Relaxed structures: P63mc CdSe(10-10) on P-62m CaAgP(10-10)

1 cell of CdSe(10-10) on 1 of CaAgP(10-10), with [1-210] along [0001]; the film is strained by −0.6% and −3.6% in the plane and +2.4% along its normal. The learned potential PET-MAD placed the film on the substrate, for up to three pairs of terminations. DFT then relaxed up to 6 Å on each side of the interface, with the rest of the substrate held and the rest of the film rigid, and the same atoms of each slab alone.

The interface (12 Ag, 12 Ca, 12 Cd, 12 P and 12 Se atoms), relaxed in r2SCAN+rVV10:
60
Lattice="4.1728 0 0 0 7.004 0 0 0 60.48" pbc="T T F"
Ca 4.171 1.841 7.373
P 2.083 0.095 7.825
Ag 2.081 4.626 8.46
Ag 2.085 1.778 9.848
P 0 3.505 9.751
Ca 4.17 6.436 9.781
Ag 2.085 4.391 11.363
P 2.085 0.011 11.867
Ca 0 2.057 12.314
Ca 0 5.559 13.375
P 2.086 3.502 13.855
Ag 2.086 0.879 14.354
P 0 0 15.877
Ca 0 2.889 15.877
Ag 2.086 5.245 15.877
Ag 2.086 0.879 17.4
P 2.086 3.502 17.899
Ca 0 5.559 18.379
Ca 0 2.057 19.441
P 2.086 0 19.921
Ag 2.086 4.381 20.42
Ag 2.086 1.744 21.943
P 0 3.502 21.943
Ca 0 6.391 21.943
Ag 2.086 4.381 23.466
P 2.086 0 23.965
Ca 0 2.057 24.445
Ca 0 5.551 25.516
P 2.087 3.495 25.982
Ag 2.085 0.869 26.46
Ca 0 2.869 28.022
Ag 2.089 5.303 27.95
P 0.001 6.966 28.071
Ag 2.087 0.985 29.425
P 2.087 3.555 29.875
Ca 0.001 5.417 30.574
Se 2.087 0.059 32.234
Cd 2.091 2.8 32.257
Se 0.004 3.695 33.696
Cd 0.001 6.368 33.8
Se 4.167 0.3 36.219
Cd 4.166 2.953 36.206
Cd 2.081 6.405 37.538
Se 2.08 3.768 37.584
Se 2.081 0.268 40.034
Cd 2.08 2.904 40.08
Se 4.167 3.768 41.423
Cd 4.167 6.405 41.377
Se 4.168 0.268 43.873
Cd 4.167 2.904 43.919
Cd 2.081 6.405 45.216
Se 2.08 3.768 45.262
Se 2.081 0.268 47.711
Cd 2.08 2.904 47.758
Cd 4.169 6.346 48.99
Se 4.167 3.717 49.143
Se 4.169 0.214 51.492
Cd 4.171 2.907 51.704
Cd 2.082 5.872 52.229
Se 2.085 3.536 53.146

The slab of P-62m CaAgP(10-10) alone (12 Ag, 12 Ca and 12 P atoms), relaxed in r2SCAN+rVV10:
36
Lattice="4.1728 0 0 0 7.004 0 0 0 38.4" pbc="T T F"
Ca 4.171 1.841 7.665
P 2.083 0.095 8.117
Ag 2.081 4.626 8.752
P 0 3.505 10.043
Ag 2.085 1.778 10.14
Ca 4.17 6.436 10.073
Ag 2.085 4.391 11.655
P 2.085 0.011 12.158
Ca 0 2.057 12.605
Ca 0 5.559 13.666
P 2.086 3.502 14.147
Ag 2.086 0.879 14.646
P 0 0 16.169
Ca 0 2.889 16.169
Ag 2.086 5.245 16.169
Ag 2.086 0.879 17.692
P 2.086 3.502 18.191
Ca 0 5.559 18.671
Ca 0 2.057 19.732
P 2.086 0 20.212
Ag 2.086 4.381 20.711
Ag 2.086 1.744 22.234
P 0 3.502 22.234
Ca 0 6.391 22.234
Ag 2.086 4.381 23.757
P 2.086 0 24.256
Ca 0 2.057 24.737
Ca 0.001 5.548 25.816
P 2.087 3.495 26.264
Ag 2.086 0.853 26.743
Ca 0.001 2.905 28.329
Ag 2.088 5.267 28.285
P 0.002 6.981 28.393
Ag 2.087 1.094 29.638
P 2.088 3.578 30.291
Ca 0.002 5.306 30.758

The strained slab of P63mc CdSe(10-10) alone (12 Cd and 12 Se atoms), relaxed in r2SCAN+rVV10:
24
Lattice="4.1728 0 0 0 7.004 0 0 0 34.56" pbc="T T F"
Se 2.075 0.061 6.782
Cd 2.078 2.401 7.697
Cd 4.162 6.435 8.223
Se 4.162 3.744 8.439
Se 4.161 0.24 10.786
Cd 4.163 2.868 10.937
Se 2.075 3.792 12.216
Cd 2.075 6.43 12.17
Se 2.076 0.293 14.666
Cd 2.075 2.929 14.712
Cd 4.162 6.43 16.009
Se 4.162 3.792 16.055
Se 4.163 0.293 18.504
Cd 4.162 2.929 18.551
Cd 2.075 6.43 19.847
Se 2.075 3.792 19.894
Se 2.076 0.293 22.343
Cd 2.075 2.929 22.389
Cd 4.164 6.371 23.621
Se 4.162 3.741 23.775
Se 4.163 0.238 26.124
Cd 4.166 2.931 26.336
Cd 2.077 5.897 26.861
Se 2.079 3.561 27.778

The interface (12 Ag, 12 Ca, 12 Cd, 12 P and 12 Se atoms), relaxed in r2SCAN+rVV10:
60
Lattice="4.1728 0 0 0 7.004 0 0 0 60.48" pbc="T T F"
P 0.003 0.016 7.707
Ca 4.172 2.828 7.716
Ag 2.088 5.462 7.856
Ag 2.083 0.912 9.183
P 2.087 3.493 9.587
Ca 4.172 5.591 10.191
Ca 4.172 2.028 11.217
P 2.086 7.003 11.728
Ag 2.086 4.381 12.197
Ag 2.086 1.744 13.72
P 0 3.502 13.72
Ca 0 6.391 13.72
Ag 2.086 4.381 15.243
P 2.086 0 15.742
Ca 0 2.057 16.222
Ca 0 5.559 17.283
P 2.086 3.502 17.764
Ag 2.086 0.879 18.263
P 0 0 19.786
Ca 0 2.889 19.786
Ag 2.086 5.245 19.786
Ag 2.086 0.879 21.309
P 2.086 3.502 21.808
Ca 0 5.559 22.288
Ca 0 2.057 23.349
P 2.086 0 23.829
Ag 2.086 4.381 24.328
Ag 2.083 1.747 25.835
P 0 3.512 25.827
Ca 4.171 6.392 25.852
Ag 2.086 4.39 27.363
P 2.083 6.999 27.869
Ca 4.169 2.102 28.304
Ca 4.169 5.578 29.499
P 2.082 3.564 29.853
Ag 2.078 1.016 30.242
Cd 4.148 3.055 31.746
Se 4.161 0.212 31.927
Se 2.058 3.666 33.406
Cd 2.074 6.272 33.411
Se 2.062 0.241 35.847
Cd 2.061 2.891 35.891
Se 4.148 3.73 37.245
Cd 4.148 6.368 37.198
Se 4.149 0.231 39.694
Cd 4.148 2.867 39.74
Cd 2.062 6.368 41.037
Se 2.061 3.73 41.083
Se 2.062 0.231 43.533
Cd 2.061 2.867 43.579
Se 4.148 3.73 44.922
Cd 4.148 6.368 44.876
Se 4.149 0.231 47.371
Cd 4.148 2.867 47.418
Cd 2.063 6.309 48.65
Se 2.061 3.679 48.803
Se 2.063 0.176 51.152
Cd 2.066 2.869 51.364
Cd 4.149 5.835 51.889
Se 4.152 3.498 52.806

The slab of P-62m CaAgP(10-10) alone (12 Ag, 12 Ca and 12 P atoms), relaxed in r2SCAN+rVV10:
36
Lattice="4.1728 0 0 0 7.004 0 0 0 35.84" pbc="T T F"
P 0.003 0.016 6.729
Ca 4.172 2.828 6.738
Ag 2.088 5.462 6.878
Ag 2.083 0.912 8.205
P 2.087 3.493 8.609
Ca 4.172 5.591 9.213
Ca 4.172 2.028 10.239
P 2.086 7.003 10.75
Ag 2.086 4.381 11.219
Ag 2.086 1.744 12.742
P 0 3.502 12.742
Ca 0 6.391 12.742
Ag 2.086 4.381 14.265
P 2.086 0 14.764
Ca 0 2.057 15.244
Ca 0 5.559 16.305
P 2.086 3.502 16.786
Ag 2.086 0.879 17.285
P 0 0 18.808
Ca 0 2.889 18.808
Ag 2.086 5.245 18.808
Ag 2.086 0.879 20.331
P 2.086 3.502 20.829
Ca 0 5.559 21.31
Ca 0 2.057 22.371
P 2.086 0 22.851
Ag 2.086 4.381 23.35
Ag 2.086 1.755 24.849
P 0.001 3.522 24.822
Ca 0 6.402 24.897
Ag 2.086 4.429 26.386
P 2.086 6.979 26.926
Ca 0 2.2 27.32
Ca 0 5.487 28.626
P 2.087 3.618 28.859
Ag 2.086 1.183 29.122

The interface (12 Ag, 12 Ca, 12 Cd, 12 P and 12 Se atoms), relaxed in r2SCAN+rVV10:
60
Lattice="4.1728 0 0 0 7.004 0 0 0 60.48" pbc="T T F"
Ag 2.085 1.207 7.566
P 2.087 3.642 7.832
Ca 0.001 5.488 8.091
Ca 4.171 2.212 9.375
P 2.086 6.979 9.775
Ag 2.081 4.417 10.323
Ag 2.087 1.753 11.823
Ca 4.172 6.405 11.792
P 0.002 3.528 11.889
Ag 2.086 4.381 13.334
P 2.086 0 13.833
Ca 0 2.057 14.314
Ca 0 5.559 15.375
P 2.086 3.502 15.855
Ag 2.086 0.879 16.354
P 0 0 17.877
Ca 0 2.889 17.877
Ag 2.086 5.245 17.877
Ag 2.086 0.879 19.4
P 2.086 3.502 19.899
Ca 0 5.559 20.379
Ca 0 2.057 21.44
P 2.086 0 21.921
Ag 2.086 4.381 22.42
Ag 2.086 1.744 23.943
P 0 3.502 23.943
Ca 0 6.391 23.943
Ag 2.08 4.369 25.463
P 2.085 7.002 25.935
Ca 4.169 2.052 26.442
Ca 4.169 5.555 27.475
P 2.08 3.503 28.015
Ag 2.078 0.912 28.424
P 4.168 0.031 29.93
Ag 2.082 5.354 29.891
Ca 4.158 2.895 30.046
Cd 2.032 0.488 31.877
Se 2.059 3.364 32.079
Se 4.112 6.901 33.544
Cd 4.143 4.296 33.57
Cd 4.112 0.671 36.032
Se 4.115 3.321 35.999
Cd 2.027 4.205 37.345
Se 2.026 6.843 37.391
Se 2.027 3.338 39.841
Cd 2.026 0.702 39.887
Cd 4.113 4.205 41.184
Se 4.113 6.843 41.23
Cd 4.113 0.702 43.726
Se 4.114 3.338 43.679
Cd 2.027 4.205 45.022
Se 2.026 6.843 45.069
Se 2.027 3.338 47.518
Cd 2.026 0.702 47.564
Cd 4.115 4.264 48.797
Se 4.113 6.894 48.95
Se 4.115 3.393 51.299
Cd 4.118 0.7 51.511
Cd 2.028 4.738 52.036
Se 2.031 0.071 52.953

The slab of P-62m CaAgP(10-10) alone (12 Ag, 12 Ca and 12 P atoms), relaxed in r2SCAN+rVV10:
36
Lattice="4.1728 0 0 0 7.004 0 0 0 35.84" pbc="T T F"
Ag 2.085 1.207 6.726
P 2.087 3.642 6.992
Ca 0.001 5.488 7.252
Ca 4.171 2.212 8.535
P 2.086 6.979 8.936
Ag 2.081 4.417 9.483
Ag 2.087 1.753 10.984
P 0.002 3.528 11.05
Ca 4.172 6.405 10.953
Ag 2.086 4.381 12.495
P 2.086 0 12.994
Ca 0 2.057 13.474
Ca 0 5.559 14.535
P 2.086 3.502 15.016
Ag 2.086 0.879 15.515
P 0 0 17.038
Ca 0 2.889 17.038
Ag 2.086 5.245 17.038
Ag 2.086 0.879 18.56
P 2.086 3.502 19.059
Ca 0 5.559 19.54
Ca 0 2.057 20.601
P 2.086 0 21.081
Ag 2.086 4.381 21.58
Ag 2.086 1.744 23.103
P 0 3.502 23.103
Ca 0 6.391 23.103
Ag 2.086 4.378 24.614
P 2.086 6.998 25.085
Ca 0 2.026 25.616
Ca 0 5.575 26.65
P 2.086 3.477 27.248
Ag 2.087 0.911 27.635
Ag 2.088 5.482 28.949
P 0.001 0.035 29.105
Ca 0 2.832 29.132
